Relaxed point defects in CaTi3O7 (Pnma)

Each is one defect in a periodic cell, named by the atoms that it adds and removes. Nearby atoms may have rearranged, and its site needn't be the most stable one. Unless it was free, the lattice is the bulk crystal's, which may come from another functional.

Sc in place of one Ca atom (Ca7O56ScTi24, charge -1), loosely relaxed in r2SCAN:
88
Lattice="0 0 -10.7504 10.282 0 -5.3752 0 -10.5528 -5.3752" pbc="T T T"
O 9.998 -9.548 -20.07
Ti 8.433 -10.283 -19.948
O 7.533 -9.28 -18.552
Ti 8.15 -7.919 -17.219
O 9.838 -7.921 -17.114
O 2.28 -9.24 -16.367
O 7.471 -9.286 -15.959
O 7.478 -6.55 -15.959
O 7.91 -3.987 -15.865
Sc 0.845 -7.917 -15.204
Ti 3.198 -10.333 -14.988
Ti 3.187 -5.514 -14.987
O 4.799 -9.826 -14.88
O 4.785 -6.029 -14.888
O 9.994 -9.875 -14.711
O 9.996 -5.968 -14.708
Ti 8.386 -10.355 -14.587
Ti 8.389 -5.482 -14.587
O 5.606 -2.621 -14.46
Ti 7.298 -2.621 -14.547
Ca 5.965 -7.921 -14.442
O 2.76 -4.03 -13.714
O 2.26 -9.247 -13.641
O 2.241 -6.605 -13.646
O 7.965 -3.984 -13.279
O 7.987 -1.256 -13.289
O 7.595 -9.272 -13.146
O 7.59 -6.564 -13.147
O 4.672 -7.919 -12.438
Ca 4.331 -2.649 -12.423
Ti 2.98 -7.923 -12.348
Ti 1.901 -5.091 -12.306
O 0.291 -4.607 -12.234
O 5.487 -4.572 -12.005
O 5.46 -0.716 -12.012
Ti 7.091 -5.065 -11.892
Ti 7.063 -0.224 -11.9
Ti 8.22 -7.919 -11.821
Ca 9.484 -2.634 -11.79
O 9.943 -7.92 -11.625
O 2.383 -9.284 -11.03
O 2.386 -6.563 -11.032
O 2.788 -3.993 -10.93
O 2.807 -1.264 -10.926
O 7.499 -9.265 -10.574
O 7.503 -6.574 -10.576
O 7.959 -4.043 -10.467
O 7.909 -1.297 -10.489
Ca 0.82 -7.922 -9.74
O 0.442 -2.616 -9.74
Ti 2.136 -2.635 -9.654
Ti 3.216 -10.363 -9.611
Ti 3.216 -5.482 -9.612
O 4.818 -9.863 -9.501
O 4.819 -5.978 -9.502
O 10 -6.278 -9.327
Ti 8.432 -5.553 -9.2
Ti 7.298 -2.665 -9.172
Ca 5.931 -7.92 -9.086
O 5.607 -2.664 -9.084
O 2.735 -3.998 -8.334
O 2.763 -1.265 -8.339
O 2.329 -9.279 -8.225
O 2.324 -6.566 -8.23
O 7.997 -4.029 -7.917
O 7.961 -1.301 -7.905
O 7.533 -6.559 -7.803
Ti 2.98 -7.922 -6.973
O 4.672 -7.92 -7.041
Ca 4.334 -2.64 -7.046
Ti 1.889 -5.08 -6.926
O 0.295 -0.687 -6.866
Ti 1.906 -0.204 -6.932
O 0.282 -4.599 -6.805
O 5.467 -4.568 -6.636
O 5.492 -0.717 -6.619
Ti 7.07 -5.06 -6.528
Ti 7.096 -0.221 -6.512
Ca 9.485 -2.652 -6.414
O 2.274 -6.601 -5.621
O 2.799 -4.028 -5.551
O 2.797 -1.299 -5.554
O 7.969 -1.24 -5.087
O 0.44 -2.671 -4.364
Ti 2.133 -2.655 -4.28
O 2.726 -1.296 -2.957
Ti 1.891 -0.212 -1.546
O 0.282 -0.685 -1.422

Sc in place of one Ca atom (Ca7O56ScTi24, atomic moments summing to 0.9 μB), loosely relaxed in r2SCAN:
88
Lattice="0 0 -10.7504 10.282 0 -5.3752 0 -10.5528 -5.3752" pbc="T T T"
O 9.986 -9.542 -20.062
Ti 8.425 -10.276 -19.946
O 7.532 -9.278 -18.547
Ti 8.157 -7.915 -17.217
O 9.841 -7.915 -17.117
O 2.267 -9.236 -16.365
O 7.479 -9.284 -15.959
O 7.481 -6.547 -15.96
O 7.893 -3.985 -15.86
Sc 0.833 -7.905 -15.191
Ti 3.191 -10.319 -14.981
Ti 3.188 -5.51 -14.981
O 4.788 -9.811 -14.888
O 4.786 -6.016 -14.88
O 9.994 -9.872 -14.705
O 9.992 -5.955 -14.705
Ti 8.388 -10.35 -14.584
Ti 8.385 -5.478 -14.584
O 5.592 -2.615 -14.46
Ti 7.28 -2.616 -14.545
Ca 5.963 -7.915 -14.441
O 2.744 -4.027 -13.713
O 2.251 -9.241 -13.631
O 2.241 -6.595 -13.636
O 7.945 -3.983 -13.279
O 7.974 -1.25 -13.29
O 7.596 -9.271 -13.141
O 7.593 -6.559 -13.142
O 4.672 -7.917 -12.436
Ca 4.325 -2.644 -12.417
Ti 2.984 -7.916 -12.341
Ti 1.887 -5.078 -12.299
O 0.278 -4.605 -12.222
O 5.472 -4.578 -12.004
O 5.457 -0.715 -12.002
Ti 7.077 -5.063 -11.891
Ti 7.058 -0.223 -11.896
Ti 8.22 -7.914 -11.818
Ca 9.47 -2.631 -11.788
O 9.939 -7.912 -11.618
O 2.382 -9.282 -11.031
O 2.389 -6.549 -11.031
O 2.776 -3.988 -10.919
O 2.786 -1.248 -10.914
O 7.498 -9.262 -10.574
O 7.5 -6.57 -10.576
O 7.938 -4.043 -10.462
O 7.9 -1.291 -10.483
Ca 0.813 -7.913 -9.735
O 0.425 -2.61 -9.732
Ti 3.214 -10.352 -9.605
Ti 3.219 -5.476 -9.604
Ti 2.114 -2.629 -9.648
O 4.816 -9.862 -9.494
O 4.821 -5.966 -9.492
O 9.994 -6.261 -9.325
Ti 8.422 -5.549 -9.2
Ti 7.284 -2.659 -9.169
Ca 5.926 -7.917 -9.078
O 5.595 -2.657 -9.081
O 2.721 -3.992 -8.331
O 2.75 -1.252 -8.337
O 2.327 -9.276 -8.213
O 2.326 -6.552 -8.216
O 7.98 -4.028 -7.918
O 7.947 -1.295 -7.904
O 7.535 -6.555 -7.8
Ti 2.982 -7.914 -6.966
O 4.67 -7.916 -7.031
Ca 4.33 -2.633 -7.038
Ti 1.874 -5.065 -6.918
O 0.28 -0.681 -6.86
Ti 1.89 -0.204 -6.926
O 0.268 -4.595 -6.801
O 5.457 -4.57 -6.633
O 5.48 -0.705 -6.617
Ti 7.06 -5.057 -6.525
Ti 7.084 -0.217 -6.511
Ca 9.472 -2.649 -6.41
O 2.271 -6.591 -5.617
O 2.784 -4.025 -5.538
O 2.777 -1.29 -5.542
O 7.95 -1.234 -5.083
O 0.417 -2.666 -4.357
Ti 2.107 -2.648 -4.272
O 2.711 -1.285 -2.955
Ti 1.869 -0.209 -1.541
O 0.263 -0.679 -1.418

Sc in place of one Ca atom (Ca15O112ScTi48, charge +1), relaxed in r2SCAN:
176
Lattice="10.282 -10.5528 0 -10.282 -10.5528 0 10.282 0 -10.7504" pbc="T T T"
O 7.505 -17.122 -10.59
O 7.473 -9.281 -10.607
O 17.792 -9.258 -10.589
O 7.478 -6.549 -10.606
O 7.925 -14.599 -10.468
O 7.873 -11.843 -10.494
O 18.222 -11.778 -10.466
O 7.876 -3.985 -10.496
Sc 11.108 -18.465 -9.811
O 10.691 -13.223 -9.727
Ca 11.088 -7.913 -9.711
O 10.693 -2.605 -9.728
Ti 13.464 -16.063 -9.59
Ti 2.097 -13.182 -9.635
Ti 12.377 -13.199 -9.637
Ti 3.188 -10.323 -9.59
Ti 13.513 -10.344 -9.59
Ti 13.518 -5.482 -9.589
O 4.843 -16.509 -9.488
O 15.119 -9.87 -9.489
O 4.786 -9.83 -9.5
O 4.781 -5.998 -9.499
O 9.985 -16.821 -9.324
O 9.972 -9.869 -9.33
O -0.291 -9.554 -9.321
O 9.977 -5.956 -9.33
Ti 8.42 -16.101 -9.209
Ti 7.262 -13.207 -9.178
Ti 8.366 -10.345 -9.223
Ti 18.71 -10.278 -9.206
Ti 8.372 -5.48 -9.225
Ti 7.272 -2.617 -9.18
O 5.576 -13.209 -9.085
O 15.869 -13.166 -9.087
Ca 5.946 -7.912 -9.102
Ca 16.21 -7.916 -9.1
O 13.008 -14.579 -8.329
O 2.729 -14.54 -8.324
O 2.729 -11.802 -8.326
O 13.009 -11.84 -8.325
O 12.63 -9.278 -8.202
O 2.25 -9.241 -8.245
O 2.241 -6.589 -8.247
O 12.634 -6.55 -8.202
O 7.971 -14.582 -7.936
O 7.927 -11.842 -7.916
O 7.937 -3.98 -7.918
O 7.972 -1.24 -7.933
O 7.545 -19.827 -7.821
O 7.542 -17.1 -7.822
O 7.534 -9.278 -7.8
O 7.536 -6.542 -7.801
O 4.668 -7.913 -7.068
O 4.728 -18.467 -7.033
Ca 4.321 -13.179 -7.024
Ti 2.986 -7.913 -6.958
Ca 4.322 -2.644 -7.029
Ti 1.906 -15.609 -6.901
O 0.265 -11.227 -6.854
Ti 1.875 -10.756 -6.909
Ti 12.186 -10.772 -6.9
Ti 13.323 -7.916 -6.946
Ti 1.872 -5.071 -6.911
O 10.545 -15.153 -6.845
O 10.579 -11.241 -6.794
O 10.581 -4.584 -6.792
O 5.442 -15.126 -6.65
O 15.724 -11.251 -6.651
O 5.431 -11.231 -6.642
O 5.435 -4.59 -6.645
Ti 8.172 -18.462 -6.485
Ti 7.046 -15.604 -6.541
Ti -3.237 -10.768 -6.542
Ti 7.039 -10.763 -6.533
Ti 8.171 -7.91 -6.493
Ti 7.044 -5.054 -6.535
Ca -0.817 -13.19 -6.406
Ca 9.462 -13.185 -6.408
O -0.431 -7.911 -6.365
O 9.858 -7.912 -6.412
O 2.388 -9.277 -5.652
O 2.385 -6.55 -5.654
O 2.405 -17.102 -5.633
O 12.689 -9.282 -5.632
O 2.793 -14.547 -5.51
O 2.76 -11.824 -5.527
O 13.074 -11.838 -5.512
O 2.763 -4.007 -5.528
O 7.474 -17.102 -5.246
O -2.805 -9.272 -5.245
O 7.486 -9.268 -5.222
O 7.486 -6.551 -5.225
O 7.867 -14.547 -5.12
O -2.415 -11.827 -5.121
O 7.875 -11.818 -5.11
O 7.879 -4.003 -5.109
Ca 11.097 -7.915 -4.375
O 0.403 -13.183 -4.348
Ti 2.089 -13.187 -4.259
O 10.685 -13.199 -4.349
Ca 0.804 -7.913 -4.314
Ti 2.089 -2.647 -4.26
Ti 3.223 -16.039 -4.21
Ti 3.23 -10.334 -4.22
Ti 13.51 -10.349 -4.211
Ti 3.23 -5.497 -4.221
O 4.828 -16.514 -4.097
O -5.45 -9.87 -4.098
O 4.835 -9.856 -4.108
O 4.836 -5.973 -4.11
O -0.308 -9.871 -3.96
O -0.311 -5.958 -3.959
O -0.293 -16.524 -3.946
Ti 8.364 -16.041 -3.851
Ti -1.916 -10.338 -3.851
O 9.991 -9.857 -3.947
Ti -3.05 -13.191 -3.809
Ti 7.233 -13.184 -3.807
Ti 8.384 -10.331 -3.846
Ti 8.383 -5.494 -3.845
Ca 5.939 -18.467 -3.721
O 5.546 -13.185 -3.716
Ca 5.96 -7.914 -3.702
O 5.545 -2.64 -3.719
O 2.739 -11.826 -2.955
O 2.738 -4.007 -2.955
O 2.699 -14.557 -2.938
O 2.701 -1.276 -2.94
O 2.33 -19.832 -2.817
O 2.325 -17.109 -2.816
O 2.347 -9.272 -2.831
O 2.346 -6.558 -2.832
O 7.923 -14.547 -2.55
O -2.357 -11.833 -2.551
O -2.355 -14.552 -2.546
O 7.933 -11.826 -2.546
O -2.75 -9.28 -2.429
O 7.594 -9.261 -2.39
O -2.749 -6.55 -2.43
O 7.592 -6.566 -2.391
Ca -5.961 -13.19 -1.656
Ca 4.323 -13.195 -1.652
Ti 2.99 -18.471 -1.579
O -5.608 -7.916 -1.648
Ti 3.041 -7.914 -1.565
O 4.728 -7.915 -1.648
Ti 1.862 -15.62 -1.528
Ti -8.417 -10.766 -1.528
Ti 1.906 -10.769 -1.531
Ti 1.906 -5.062 -1.529
O 0.255 -15.158 -1.406
O 0.3 -11.243 -1.425
O 10.539 -11.224 -1.407
O 0.299 -4.591 -1.424
O 5.428 -15.146 -1.26
O -4.855 -11.241 -1.262
O 5.462 -4.578 -1.255
Ti -3.215 -15.612 -1.153
O 5.473 -11.258 -1.247
Ti -3.247 -10.773 -1.161
Ti -3.245 -5.06 -1.161
Ca -0.824 -13.179 -1.051
Ti 7.074 -10.77 -1.149
Ti -2.116 -7.916 -1.115
Ti 8.225 -7.913 -1.076
Ca -0.819 -2.652 -1.053
O -0.43 -7.916 -1.025
O -0.345 -18.465 -0.865
O 2.403 -9.282 -0.261
O 2.407 -6.546 -0.259
O 2.273 -17.149 -0.227
O -8.007 -9.237 -0.227
O 2.768 -14.584 -0.144
O -7.51 -11.802 -0.145
O 2.79 -11.845 -0.145
O 2.789 -3.983 -0.144

Sc in place of one Ca atom (Ca7O56ScTi24, charge +1), relaxed in HSE06:
88
Lattice="0 0 -10.7504 10.282 0 -5.3752 0 -10.5528 -5.3752" pbc="T T T"
O 9.96 -9.539 -20.061
Ti 8.417 -10.261 -19.945
O 7.532 -9.282 -18.546
Ti 8.149 -7.915 -17.214
O 9.808 -7.915 -17.11
O 2.256 -9.24 -16.367
O 7.481 -9.291 -15.968
O 7.48 -6.54 -15.969
O 7.907 -3.991 -15.852
Sc 0.806 -7.913 -15.201
Ti 3.185 -10.313 -14.981
Ti 3.185 -5.52 -14.981
O 4.758 -9.799 -14.893
O 4.759 -6.032 -14.887
O 9.967 -9.859 -14.699
O 9.964 -5.976 -14.697
Ti 8.383 -10.341 -14.585
Ti 8.382 -5.491 -14.585
Ti 7.304 -2.614 -14.541
Ca 5.946 -7.917 -14.437
O 5.641 -2.612 -14.449
O 2.754 -4.033 -13.721
O 2.243 -9.249 -13.632
O 2.241 -6.586 -13.632
O 7.959 -3.992 -13.285
O 7.995 -1.235 -13.299
O 7.596 -9.273 -13.132
O 7.593 -6.559 -13.132
O 4.633 -7.918 -12.451
Ca 4.353 -2.644 -12.426
Ti 2.97 -7.919 -12.348
Ti 1.896 -5.064 -12.303
O 0.31 -4.585 -12.237
O 5.514 -4.556 -11.988
O 5.494 -0.73 -12
Ti 7.095 -5.049 -11.889
Ti 7.073 -0.235 -11.897
Ti 8.21 -7.916 -11.816
Ca 9.491 -2.629 -11.779
O 9.901 -7.915 -11.609
O 2.378 -9.29 -11.042
O 2.38 -6.545 -11.044
O 2.78 -3.998 -10.912
O 2.791 -1.242 -10.908
O 7.499 -9.265 -10.581
O 7.5 -6.567 -10.582
O 7.959 -4.058 -10.45
O 7.909 -1.288 -10.477
Ca 0.794 -7.917 -9.745
O 0.463 -2.612 -9.74
Ti 2.127 -2.631 -9.652
Ti 3.208 -10.341 -9.608
Ti 3.207 -5.493 -9.608
O 4.786 -9.845 -9.501
O 4.786 -5.989 -9.503
O 9.962 -6.287 -9.313
Ti 8.417 -5.569 -9.196
Ti 7.304 -2.663 -9.166
Ca 5.909 -7.917 -9.07
O 5.64 -2.664 -9.073
O 2.725 -4.001 -8.339
O 2.755 -1.248 -8.346
O 2.322 -9.287 -8.207
O 2.321 -6.547 -8.207
O 7.995 -4.043 -7.925
O 7.959 -1.286 -7.911
O 7.532 -6.549 -7.796
Ti 2.966 -7.917 -6.969
O 4.63 -7.917 -7.035
Ca 4.354 -2.634 -7.05
Ti 1.882 -5.055 -6.918
O 0.312 -0.697 -6.864
Ti 1.898 -0.218 -6.929
O 0.3 -4.58 -6.8
O 5.494 -4.551 -6.626
O 5.516 -0.723 -6.611
Ti 7.073 -5.044 -6.522
Ti 7.096 -0.229 -6.513
Ca 9.491 -2.65 -6.404
O 2.257 -6.593 -5.617
O 2.791 -4.039 -5.532
O 2.782 -1.283 -5.537
O 7.963 -1.22 -5.076
O 0.462 -2.669 -4.364
Ti 2.127 -2.649 -4.277
O 2.722 -1.28 -2.964
Ti 1.882 -0.224 -1.542
O 0.299 -0.699 -1.425

Sc in place of one Ca atom (Ca7O56ScTi24, atomic moments summing to 0.9 μB), loosely relaxed in HSE06:
88
Lattice="0 0 -10.7504 10.282 0 -5.3752 0 -10.5528 -5.3752" pbc="T T T"
O 9.95 -9.537 -20.065
Ti 8.4 -10.258 -19.962
O 7.52 -9.277 -18.535
Ti 8.128 -7.914 -17.209
O 9.789 -7.913 -17.087
O 2.292 -9.255 -16.373
O 7.458 -9.29 -15.972
O 7.46 -6.538 -15.971
O 7.889 -3.99 -15.854
Ti 3.192 -10.308 -14.974
Ti 3.192 -5.523 -14.973
O 4.768 -9.799 -14.889
O 4.769 -6.031 -14.889
O 9.938 -9.85 -14.681
O 9.936 -5.981 -14.675
Ti 8.353 -10.347 -14.574
Ti 8.352 -5.482 -14.573
Ti 7.308 -2.61 -14.54
Ca 5.957 -7.915 -14.417
O 5.641 -2.606 -14.445
O 2.762 -4.022 -13.717
O 2.272 -9.27 -13.607
O 2.272 -6.56 -13.606
O 7.971 -3.968 -13.279
O 7.972 -1.229 -13.296
O 7.531 -9.318 -13.169
O 7.527 -6.508 -13.167
O 4.62 -7.916 -12.432
Ca 4.361 -2.643 -12.435
Ti 2.956 -7.915 -12.343
Ti 1.904 -5.056 -12.3
O 0.317 -4.568 -12.243
O 5.512 -4.542 -11.97
O 5.476 -0.719 -12.004
Ti 7.088 -5.06 -11.883
Ti 7.057 -0.225 -11.897
Ti 8.285 -7.914 -11.84
Ca 9.474 -2.626 -11.783
O 10.056 -7.914 -11.671
O 2.356 -9.29 -11.032
O 2.357 -6.541 -11.031
O 2.789 -3.999 -10.908
O 2.798 -1.247 -10.902
O 7.464 -9.305 -10.548
O 7.467 -6.524 -10.549
O 7.979 -4.032 -10.457
O 7.89 -1.284 -10.48
Ca 0.762 -7.914 -9.72
O 0.468 -2.619 -9.743
Ti 2.133 -2.632 -9.652
Ti 3.192 -10.331 -9.605
Ti 3.194 -5.499 -9.604
O 4.769 -9.828 -9.498
O 4.77 -6.002 -9.499
O 9.949 -6.298 -9.308
Ti 8.401 -5.57 -9.211
Ti 7.31 -2.666 -9.164
Ca 5.929 -7.915 -9.098
O 5.643 -2.668 -9.068
O 2.729 -4.002 -8.338
O 2.762 -1.256 -8.342
O 2.31 -9.288 -8.203
O 2.31 -6.542 -8.203
O 7.975 -4.046 -7.919
O 7.971 -1.307 -7.905
O 7.516 -6.551 -7.784
O 4.625 -7.916 -7.054
Ca 4.362 -2.632 -7.059
Ti 2.961 -7.915 -6.97
Ti 1.893 -5.05 -6.912
O 0.316 -0.71 -6.87
Ti 1.903 -0.222 -6.926
O 0.313 -4.558 -6.794
O 5.477 -4.555 -6.629
O 5.513 -0.731 -6.599
Ti 7.058 -5.05 -6.523
Ti 7.089 -0.214 -6.51
Ca 9.474 -2.651 -6.407
O 2.291 -6.576 -5.621
O 2.799 -4.032 -5.525
O 2.789 -1.28 -5.534
O 7.98 -1.242 -5.081
Sc 0.746 -7.915 -4.569
O 0.468 -2.66 -4.368
Ti 2.133 -2.646 -4.277
O 2.727 -1.275 -2.964
Ti 1.891 -0.228 -1.537
O 0.311 -0.718 -1.419

As in place of one Ti atom (AsCa8O56Ti23, charge +1), loosely relaxed in r2SCAN:
88
Lattice="0 0 -10.7504 10.282 0 -5.3752 0 -10.5528 -5.3752" pbc="T T T"
O 10.015 -9.892 -20.071
Ti 8.395 -10.348 -19.976
O 7.565 -9.278 -18.559
Ti 8.186 -7.913 -17.242
O 9.873 -7.915 -17.137
O 2.405 -9.282 -16.381
O 7.485 -9.272 -15.984
O 7.487 -6.555 -15.984
O 7.867 -4.001 -15.867
Ca 0.774 -7.917 -15.117
Ti 3.234 -10.329 -14.972
Ti 3.233 -5.506 -14.971
O 4.831 -9.858 -14.843
O 4.83 -5.975 -14.842
O 9.988 -9.885 -14.71
O 9.988 -5.943 -14.709
Ti 8.374 -10.344 -14.602
Ti 8.373 -5.482 -14.602
Ti 7.228 -2.638 -14.561
Ca 5.97 -7.915 -14.478
O 5.538 -2.644 -14.473
O 2.682 -4.045 -13.703
O 2.37 -9.18 -13.513
O 2.367 -6.653 -13.512
O 7.921 -3.997 -13.298
O 7.926 -1.28 -13.303
O 7.539 -9.274 -13.18
O 7.539 -6.554 -13.18
O 4.666 -7.917 -12.388
Ca 4.346 -2.641 -12.402
As 3.018 -7.916 -12.323
Ti 1.871 -5.056 -12.277
O 0.268 -4.594 -12.156
O 5.428 -4.601 -12.011
O 5.435 -0.676 -12.017
Ti 8.192 -7.914 -11.877
Ti 7.04 -5.067 -11.911
Ti 7.046 -0.209 -11.917
O 9.883 -7.915 -11.808
Ca 9.442 -2.648 -11.795
O 2.443 -9.181 -11.086
O 2.444 -6.652 -11.081
O 2.75 -4.051 -10.887
O 2.814 -1.287 -10.884
O 7.51 -9.271 -10.609
O 7.513 -6.556 -10.608
O 7.872 -4.002 -10.493
O 7.869 -1.274 -10.492
Ca 0.771 -7.915 -9.684
O 0.416 -2.644 -9.728
Ti 3.25 -10.32 -9.585
Ti 3.253 -5.515 -9.584
Ti 2.095 -2.646 -9.634
O 4.854 -9.867 -9.483
O 4.857 -5.965 -9.481
O 10.016 -5.937 -9.32
Ti 8.396 -5.48 -9.225
Ti 7.228 -2.637 -9.186
Ca 5.99 -7.916 -9.103
O 5.539 -2.633 -9.098
O 2.762 -4.008 -8.332
O 2.685 -1.237 -8.328
O 2.356 -9.276 -8.215
O 2.356 -6.561 -8.214
O 7.928 -3.994 -7.928
O 7.92 -1.277 -7.923
O 7.565 -6.549 -7.809
O 4.729 -7.918 -7.038
Ca 4.347 -2.639 -7.028
Ti 3.046 -7.919 -6.946
Ti 1.921 -5.055 -6.904
Ti 1.87 -0.226 -6.903
O 0.32 -4.573 -6.804
O 0.268 -0.689 -6.783
O 5.435 -4.602 -6.645
O 5.428 -0.677 -6.634
Ti 7.046 -5.066 -6.543
Ti 7.039 -0.209 -6.536
Ca 9.441 -2.632 -6.419
O 2.406 -6.554 -5.629
O 2.813 -3.995 -5.508
O 2.75 -1.231 -5.515
O 7.872 -1.273 -5.118
O 0.417 -2.636 -4.353
Ti 2.096 -2.636 -4.261
O 2.763 -1.274 -2.958
Ti 1.92 -0.229 -1.528
O 0.32 -0.709 -1.43

As in place of one Ti atom (AsCa8O56Ti23, charge -1), loosely relaxed in r2SCAN:
88
Lattice="0 0 -10.7504 10.282 0 -5.3752 0 -10.5528 -5.3752" pbc="T T T"
O 9.905 -9.823 -20.05
Ti 8.305 -10.312 -19.97
O 7.471 -9.279 -18.553
Ti 8.139 -7.922 -17.254
O 9.823 -7.924 -17.171
O 2.435 -9.325 -16.352
O 7.457 -9.28 -15.987
O 7.511 -6.548 -15.999
O 7.882 -3.996 -15.881
Ca 0.871 -7.937 -15.019
Ti 3.319 -5.641 -14.953
Ti 3.238 -10.404 -14.916
O 4.969 -6.005 -14.943
O 4.853 -9.93 -14.826
O 10.013 -5.933 -14.848
O 9.965 -9.863 -14.733
Ti 8.362 -10.338 -14.61
Ti 8.403 -5.489 -14.626
Ti 7.208 -2.643 -14.564
O 5.527 -2.67 -14.458
Ca 5.946 -7.959 -14.437
O 2.572 -6.849 -13.729
O 2.921 -4.212 -13.642
O 2.361 -9.415 -13.524
O 7.933 -3.995 -13.32
O 7.879 -1.278 -13.307
O 7.555 -9.278 -13.181
O 7.609 -6.552 -13.187
As 1.643 -4.657 -12.39
Ca 4.295 -2.672 -12.381
Ti 3.134 -7.962 -12.293
O 4.846 -8.01 -12.343
O 5.487 -4.573 -11.977
O 5.398 -0.721 -11.997
Ti 8.198 -7.913 -11.862
Ti 7.087 -5.066 -11.909
Ca 9.451 -2.658 -11.904
Ti 6.999 -0.226 -11.907
O 9.877 -7.901 -11.724
O 2.395 -9.398 -10.993
O 2.611 -6.792 -10.893
O 2.707 -4.047 -10.912
O 2.736 -1.329 -10.849
O 7.434 -9.256 -10.618
O 7.534 -6.554 -10.604
O 7.905 -4.013 -10.485
O 7.846 -1.276 -10.497
Ca 0.871 -7.937 -9.762
O 0.355 -2.7 -9.715
Ti 3.209 -10.427 -9.564
Ti 3.233 -5.577 -9.62
Ti 2.054 -2.696 -9.604
O 4.822 -9.938 -9.461
O 4.875 -5.912 -9.427
Ca 5.883 -7.924 -9.151
O 10.03 -5.934 -9.164
Ti 8.399 -5.494 -9.205
Ti 7.266 -2.647 -9.176
O 5.588 -2.672 -9.051
O 2.688 -4.055 -8.317
O 2.731 -1.374 -8.291
O 2.323 -9.324 -8.18
O 2.335 -6.595 -8.187
O 7.991 -4.012 -7.903
O 7.902 -1.265 -7.912
O 7.523 -6.549 -7.814
O 4.72 -7.946 -7.062
Ca 4.251 -2.685 -6.958
Ti 3.03 -7.958 -6.949
Ti 1.874 -5.106 -6.872
Ti 1.901 -0.31 -6.851
O 0.241 -4.684 -6.822
O 0.265 -0.707 -6.845
O 5.377 -0.705 -6.659
O 5.439 -4.573 -6.637
Ti 7.039 -5.064 -6.539
Ti 6.97 -0.185 -6.545
Ca 9.394 -2.43 -6.377
O 2.405 -6.612 -5.658
O 2.682 -4.075 -5.42
O 2.736 -1.398 -5.431
O 7.784 -1.243 -5.112
O 0.312 -2.604 -4.57
Ti 1.926 -2.737 -4.101
O 2.687 -1.311 -2.9
O 0.899 -3.168 -2.087
Ti 1.859 -0.225 -1.477
O 0.198 -0.445 -1.311

As in place of one Ti atom (AsCa8O56Ti23, atomic moments summing to 0.9 μB), loosely relaxed in r2SCAN:
88
Lattice="0 0 -10.7504 10.282 0 -5.3752 0 -10.5528 -5.3752" pbc="T T T"
O 9.991 -9.862 -20.063
Ti 8.382 -10.337 -19.967
O 7.545 -9.28 -18.55
Ti 8.17 -7.913 -17.237
O 9.853 -7.915 -17.137
O 2.417 -9.283 -16.374
O 7.481 -9.275 -15.979
O 7.484 -6.552 -15.978
O 7.873 -4.002 -15.86
Ca 0.818 -7.915 -15.086
Ti 3.252 -10.354 -14.962
Ti 3.251 -5.483 -14.961
O 4.853 -9.867 -14.832
O 4.853 -5.965 -14.831
O 9.983 -9.862 -14.697
O 9.983 -5.965 -14.696
Ti 8.376 -10.337 -14.594
Ti 8.376 -5.49 -14.593
Ca 5.963 -7.915 -14.469
O 5.553 -2.636 -14.459
Ti 7.24 -2.637 -14.55
O 2.743 -4.002 -13.691
O 2.359 -9.284 -13.57
O 2.356 -6.551 -13.568
O 7.934 -3.998 -13.291
O 7.93 -1.278 -13.292
O 7.545 -9.275 -13.171
O 7.545 -6.553 -13.171
O 4.701 -7.916 -12.407
Ca 4.327 -2.637 -12.388
As 3.034 -7.917 -12.337
Ti 1.906 -5.043 -12.256
O 0.299 -4.567 -12.161
O 5.442 -4.583 -12.01
O 5.434 -0.682 -12.007
Ti 8.191 -7.913 -11.863
Ti 7.046 -5.064 -11.905
Ti 7.044 -0.214 -11.907
O 9.879 -7.915 -11.774
Ca 9.462 -2.65 -11.78
O 2.393 -9.316 -10.987
O 2.393 -6.518 -10.986
O 2.803 -3.983 -10.877
O 2.798 -1.283 -10.884
O 7.498 -9.271 -10.605
O 7.501 -6.556 -10.604
O 7.877 -4.003 -10.483
O 7.876 -1.273 -10.485
Ca 0.819 -7.915 -9.713
O 0.41 -2.634 -9.712
Ti 3.246 -10.358 -9.572
Ti 3.246 -5.479 -9.57
Ti 2.098 -2.638 -9.62
O 4.85 -9.864 -9.493
O 4.851 -5.969 -9.491
O 9.993 -5.964 -9.312
Ti 8.384 -5.489 -9.216
Ti 7.241 -2.637 -9.175
Ca 5.959 -7.916 -9.109
O 5.554 -2.639 -9.085
O 2.732 -3.999 -8.306
O 2.743 -1.281 -8.316
O 2.36 -9.282 -8.19
O 2.359 -6.557 -8.19
O 7.931 -3.996 -7.916
O 7.933 -1.276 -7.916
O 7.545 -6.548 -7.8
O 4.739 -7.918 -7.029
Ca 4.327 -2.643 -7.013
Ti 3.052 -7.919 -6.938
Ti 1.906 -5.069 -6.889
Ti 1.906 -0.237 -6.886
O 0.297 -4.603 -6.781
O 0.299 -0.714 -6.789
O 5.433 -4.597 -6.634
O 5.442 -0.696 -6.634
Ti 7.044 -5.062 -6.532
Ti 7.045 -0.212 -6.53
Ca 9.461 -2.63 -6.404
O 2.418 -6.555 -5.623
O 2.796 -4.001 -5.509
O 2.803 -1.299 -5.505
O 7.878 -1.272 -5.108
O 0.411 -2.646 -4.338
Ti 2.099 -2.645 -4.247
O 2.732 -1.285 -2.932
Ti 1.906 -0.217 -1.515
O 0.296 -0.682 -1.407
